Relaxed structures from a DFT study of the ligand transfer F* + SiCl2(CH3)2 → Cl* + SiFCl(CH3)2, which hands Cl to a top Hf atom (originally bonded to 6 F) on amorphous HfF4

They can include metastable forms and reference structures, such as a clean host or a free molecule. Learned potentials proposed many of the starting structures, and made any amorphous part.

A slab (C2Cl2F84H6Hf21Si), relaxed in r2SCAN+rVV10 with the first 41 atoms held:
116
Lattice="11.8 0 0 0 11.8 0 0 0 27.5" pbc="T T F"
F 5.717 9.584 6
F 1.492 7.548 6.907
F 9.397 2.659 7.144
F 1.214 11.111 7.293
F 5.964 4.958 7.647
F 2.848 3.16 7.697
F 9.274 11.02 7.718
F 5.382 11.571 7.737
F 3.58 6.214 7.822
F 3.494 8.928 7.803
Hf 5.394 9.531 7.841
F 5.854 7.575 8.051
F 11.416 1.073 8.326
F 5.754 2.096 8.572
F 0.294 3.442 8.555
F 7.288 9.639 8.612
F 8.407 6.707 8.658
Hf 2.073 7.484 8.687
Hf 10.201 2.698 8.822
F 10.072 4.825 8.817
F 11.653 7.276 8.796
F 3.118 0.094 8.944
F 1.584 5.478 9.087
Hf 5.205 5.897 9.073
Hf 1.021 11.507 9.11
F 1.482 9.423 9.271
Hf 2.189 3.504 9.42
Hf 8.826 10.73 9.517
Hf 5.036 0.693 9.615
F 9.318 0.978 9.594
F 9.474 8.8 9.646
Hf 9.971 6.732 9.745
F 4.931 10.3 9.732
F 11.016 10.793 9.744
F 8.427 3.249 9.844
F 3.878 7.447 9.807
F 1.375 1.622 9.867
F 7.02 11.754 9.894
F 3.743 4.77 10.005
F 3.712 2.307 10.123
F 6.196 4.356 10.172
F 6.252 6.877 10.531
F 10.857 2.753 10.872
F 1.641 7.347 10.86
F 10.901 5.317 10.995
F 1.716 11.208 11.122
F 6.036 1.947 11.169
F 1.306 3.765 11.299
F 8.683 6.672 11.338
F 11.062 7.745 11.258
F 7.398 8.971 11.427
F 4.145 0.233 11.481
Hf 7.35 3.432 11.561
F 9.023 11.06 11.594
F 8.413 1.675 12.033
F 11.302 0.357 12.128
F 9.156 4.101 12.234
F 6.882 5.23 12.407
Hf 7 7.364 12.416
Hf 11.363 3.97 12.475
F 2.265 9.21 12.497
Hf 0.78 7.731 12.654
F 0.707 5.679 12.751
F 5.046 7.086 12.819
Hf 2.869 11.126 12.785
F 11.503 9.502 12.85
F 4.624 10.073 12.854
Hf 9.682 0.493 13.117
F 2.377 1.321 13.075
F 4.087 4.448 13.333
F 10.55 2.361 13.444
F 6.791 2.985 13.514
F 2.536 6.936 13.538
F 1.152 3.373 13.746
F 10.856 7.18 13.685
F 4.637 1.517 13.804
F 8.349 6.998 13.889
F 6.699 8.855 13.864
F 6.561 11.571 13.932
F 9.443 10.455 14.036
F 1.263 11.006 14.067
F 10.611 4.815 14.176
Hf 3.096 2.871 14.34
F 8.392 1.247 14.626
Hf 4.089 6.259 14.674
F 0.923 8.491 14.683
F 10.937 0.262 14.791
F 3.591 11.023 14.769
F 5.974 5.958 14.873
F 4.296 8.41 14.884
Hf 11.378 10.04 14.914
Hf 5.439 10.097 14.875
Hf 6.397 1.671 15.049
F 2.807 4.677 15.296
Hf 9.822 6.404 15.323
F 4.92 3.083 15.497
F 10.141 8.54 15.58
F 8.611 4.974 15.712
F 2.512 1.923 15.846
F 5.532 0.129 16.05
F 6.281 9.472 16.441
F 11.305 6.113 16.452
F 3.837 6.583 16.517
F 7.123 2.281 16.673
F 0.128 10.341 16.682
H 6.373 4.753 17.048
Cl 8.506 7.302 17.479
H 9.319 3.83 17.755
C 6.286 5.07 18.087
H 5.553 5.874 18.154
H 5.938 4.222 18.681
C 9.307 4.393 18.688
Si 7.928 5.608 18.691
H 10.273 4.879 18.832
H 9.148 3.695 19.513
Cl 7.778 6.478 20.538

A slab (C2Cl2F84H6Hf21Si), relaxed in r2SCAN+rVV10 with the first 41 atoms held:
116
Lattice="11.8 0 0 0 11.8 0 0 0 27.5" pbc="T T F"
F 5.717 9.584 6
F 1.492 7.548 6.907
F 9.397 2.659 7.144
F 1.214 11.111 7.293
F 5.964 4.958 7.647
F 2.848 3.16 7.697
F 9.274 11.02 7.718
F 5.382 11.571 7.737
F 3.58 6.214 7.822
F 3.494 8.928 7.803
Hf 5.394 9.531 7.841
F 5.854 7.575 8.051
F 11.416 1.073 8.326
F 5.754 2.096 8.572
F 0.294 3.442 8.555
F 7.288 9.639 8.612
F 8.407 6.707 8.658
Hf 2.073 7.484 8.687
Hf 10.201 2.698 8.822
F 10.072 4.825 8.817
F 11.653 7.276 8.796
F 3.118 0.094 8.944
F 1.584 5.478 9.087
Hf 5.205 5.897 9.073
Hf 1.021 11.507 9.11
F 1.482 9.423 9.271
Hf 2.189 3.504 9.42
Hf 8.826 10.73 9.517
Hf 5.036 0.693 9.615
F 9.318 0.978 9.594
F 9.474 8.8 9.646
Hf 9.971 6.732 9.745
F 4.931 10.3 9.732
F 11.016 10.793 9.744
F 8.427 3.249 9.844
F 3.878 7.447 9.807
F 1.375 1.622 9.867
F 7.02 11.754 9.894
F 3.743 4.77 10.005
F 3.712 2.307 10.123
F 6.196 4.356 10.172
F 6.245 6.868 10.547
F 10.846 2.768 10.879
F 1.642 7.349 10.863
F 10.891 5.323 10.991
F 1.745 11.198 11.123
F 6.018 1.926 11.159
F 1.279 3.806 11.297
F 8.672 6.634 11.321
F 11.06 7.746 11.276
F 4.179 0.217 11.47
F 7.415 8.934 11.497
Hf 7.332 3.405 11.552
F 9.028 11.055 11.595
F 8.396 1.656 12.025
F 11.292 0.41 12.117
F 9.124 4.092 12.218
F 6.848 5.175 12.413
Hf 7.013 7.302 12.441
Hf 11.319 3.995 12.486
F 2.327 9.214 12.497
Hf 0.805 7.764 12.655
F 0.631 5.714 12.801
F 5.059 7.019 12.842
F 11.589 9.564 12.82
Hf 2.92 11.132 12.783
F 2.358 1.359 12.94
F 4.679 10.064 12.862
Hf 9.68 0.499 13.119
F 4.038 4.37 13.285
F 10.487 2.398 13.466
F 6.713 2.9 13.491
F 2.533 6.895 13.528
F 1.083 3.36 13.743
F 10.858 7.344 13.723
F 4.548 1.321 13.819
F 8.376 6.795 13.862
F 6.723 8.734 13.941
F 9.51 10.449 14.022
F 1.284 11.119 14.012
F 6.587 11.458 13.983
F 10.476 4.915 14.138
Hf 3.037 2.809 14.289
F 8.349 1.23 14.617
Hf 4.082 6.165 14.666
F 1.011 8.563 14.662
F 10.937 0.311 14.792
F 3.542 10.843 14.788
F 5.95 5.771 14.868
F 4.294 8.296 14.889
Hf 5.421 9.987 14.912
Hf 11.464 10.106 14.903
Hf 6.332 1.554 15.014
F 2.763 4.608 15.261
F 4.852 2.985 15.422
Hf 9.885 6.56 15.379
F 10.272 8.647 15.685
F 2.423 1.832 15.765
F 5.453 0.026 16.038
F 11.45 6.33 16.409
Cl 9.135 4.225 16.476
F 3.87 6.449 16.518
F 6.207 9.379 16.509
F 8.471 7.063 16.554
F 0.301 10.465 16.63
F 6.969 2.138 16.68
H 6.462 6.022 17.59
H 6.004 4.308 17.692
C 6.546 5.114 18.187
Si 8.307 4.666 18.429
H 9.29 6.885 18.824
H 10.471 5.591 19.126
H 6.082 5.29 19.161
C 9.427 5.885 19.235
Cl 8.504 2.877 19.398
H 9.192 5.909 20.301

A slab (C2Cl2F84H6Hf21Si), relaxed in r2SCAN+rVV10 with the first 41 atoms held:
116
Lattice="11.8 0 0 0 11.8 0 0 0 27.5" pbc="T T F"
F 5.717 9.584 6
F 1.492 7.548 6.907
F 9.397 2.659 7.144
F 1.214 11.111 7.293
F 5.964 4.958 7.647
F 2.848 3.16 7.697
F 9.274 11.02 7.718
F 5.382 11.571 7.737
F 3.58 6.214 7.822
F 3.494 8.928 7.803
Hf 5.394 9.531 7.841
F 5.854 7.575 8.051
F 11.416 1.073 8.326
F 5.754 2.096 8.572
F 0.294 3.442 8.555
F 7.288 9.639 8.612
F 8.407 6.707 8.658
Hf 2.073 7.484 8.687
Hf 10.201 2.698 8.822
F 10.072 4.825 8.817
F 11.653 7.276 8.796
F 3.118 0.094 8.944
F 1.584 5.478 9.087
Hf 5.205 5.897 9.073
Hf 1.021 11.507 9.11
F 1.482 9.423 9.271
Hf 2.189 3.504 9.42
Hf 8.826 10.73 9.517
Hf 5.036 0.693 9.615
F 9.318 0.978 9.594
F 9.474 8.8 9.646
Hf 9.971 6.732 9.745
F 4.931 10.3 9.732
F 11.016 10.793 9.744
F 8.427 3.249 9.844
F 3.878 7.447 9.807
F 1.375 1.622 9.867
F 7.02 11.754 9.894
F 3.743 4.77 10.005
F 3.712 2.307 10.123
F 6.196 4.356 10.172
F 6.242 6.868 10.55
F 10.846 2.769 10.879
F 1.64 7.349 10.863
F 10.893 5.323 10.99
F 1.744 11.198 11.123
F 6.017 1.926 11.16
F 1.28 3.806 11.298
F 8.671 6.629 11.318
F 11.059 7.746 11.276
F 4.179 0.217 11.471
F 7.42 8.932 11.497
Hf 7.332 3.406 11.551
F 9.029 11.055 11.595
F 8.395 1.655 12.028
F 11.293 0.412 12.116
F 9.124 4.09 12.213
F 6.847 5.174 12.414
Hf 7.018 7.301 12.442
Hf 11.319 3.996 12.486
F 2.328 9.212 12.495
Hf 0.804 7.763 12.657
F 0.63 5.715 12.804
F 11.592 9.567 12.82
Hf 2.919 11.129 12.782
F 2.361 1.357 12.945
F 5.065 7.019 12.852
F 4.678 10.06 12.861
Hf 9.681 0.498 13.119
F 4.038 4.368 13.288
F 10.486 2.398 13.467
F 6.717 2.903 13.494
F 2.534 6.895 13.529
F 1.083 3.359 13.745
F 10.856 7.352 13.722
F 4.554 1.331 13.815
F 8.382 6.795 13.857
F 6.726 8.737 13.941
F 9.511 10.449 14.023
F 1.286 11.118 14.014
F 6.582 11.465 13.978
F 10.469 4.919 14.129
Hf 3.037 2.811 14.291
F 8.349 1.228 14.622
Hf 4.082 6.166 14.672
F 1.014 8.566 14.663
F 10.937 0.311 14.791
F 3.547 10.851 14.786
F 5.946 5.756 14.875
F 4.295 8.299 14.895
Hf 5.423 9.987 14.911
Hf 11.465 10.104 14.905
Hf 6.331 1.555 15.009
F 2.766 4.607 15.266
F 4.857 2.983 15.43
Hf 9.892 6.562 15.386
F 10.277 8.648 15.695
F 2.429 1.832 15.77
F 5.456 0.03 16.038
F 11.484 6.322 16.367
Cl 9.169 4.195 16.472
F 3.872 6.451 16.524
F 8.459 7.049 16.531
F 6.211 9.39 16.509
F 0.299 10.482 16.628
F 6.971 2.126 16.689
H 6.016 4.364 17.661
H 6.572 6.051 17.659
C 6.599 5.109 18.205
Si 8.322 4.523 18.432
H 7.999 2.126 18.837
H 6.138 5.26 19.184
H 9.635 2.644 19.296
C 8.58 2.921 19.301
Cl 9.515 5.935 19.301
H 8.263 3.03 20.341
